Crystal record: Nb2SnReSe8 (Cm)

Nb2SnReSe8 was built from Nb3ReSe8 (Cm; itself a constructed crystal) by replacing 33.3% of the Nb by Sn in an ordered pattern.

How was it computed?
Structure relaxed by rev-vdW-DF2 in the program VASP. Also run on that structure: r2SCAN+rVV10 (VASP) and TASK (VASP).

Computing times, on virtual CPUs of a shared Intel Xeon server
Method | k-points | One run
rev-vdW-DF2 (VASP) | 9×9×3 | 2.6 min on 8 CPUs
r2SCAN+rVV10 (VASP) | 9×9×3 | 7.1 min on 4 CPUs
TASK (VASP) | 9×9×3 | 6.5 min on 4 CPUs
One run is the wall time to compute the 12-atom cell from scratch, at fixed geometry with those k-points, plus any analysis of its bands, orbitals and charges, which differs between methods.

TASK is a meta-GGA for band gaps, whose exchange depends strongly on the kinetic energy density, with LDA correlation. The density of states is a broadened average over interpolated bands, and can be 20% or more from the value at the Fermi level itself.

Where are the atoms?
data_Nb2SnReSe8
_symmetry_space_group_name_H-M 'Cm'
_symmetry_Int_Tables_number 8
_cell_length_a 12.844
_cell_length_b 3.428
_cell_length_c 12.509
_cell_angle_alpha 90
_cell_angle_beta 100.51
_cell_angle_gamma 90
loop_
_atom_site_label
_atom_site_fract_x
_atom_site_fract_y
_atom_site_fract_z
Se1 0.1224 0 0.2086
Se2 0.1393 0 0.6771
Se3 0.3666 0 0.8602
Se4 0.3666 0 0.3949
Se5 0.6396 0 0.9153
Se6 0.6343 0 0.4399
Se7 0.8708 0 0.632
Se8 0.8708 0 0.1634
Sn1 0.9985 0 0.995
Nb1 0.0022 0 0.4948
Nb2 0.5074 0 0.7305
Re1 0.4974 0 0.267

What does the calculation predict?
Property | Method and value
Formation energy (eV/atom) | rev-vdW-DF2 gives −0.533
Volume per atom (Å³) | rev-vdW-DF2 gives 22.56
Density of states within 0.4 eV of E_F (states/eV per atom) | rev-vdW-DF2 gives 0.42, r2SCAN+rVV10 gives 0.37, TASK gives 0.33

It has no band gap in rev-vdW-DF2, and the states at the Fermi level are mainly Se p and Nb d.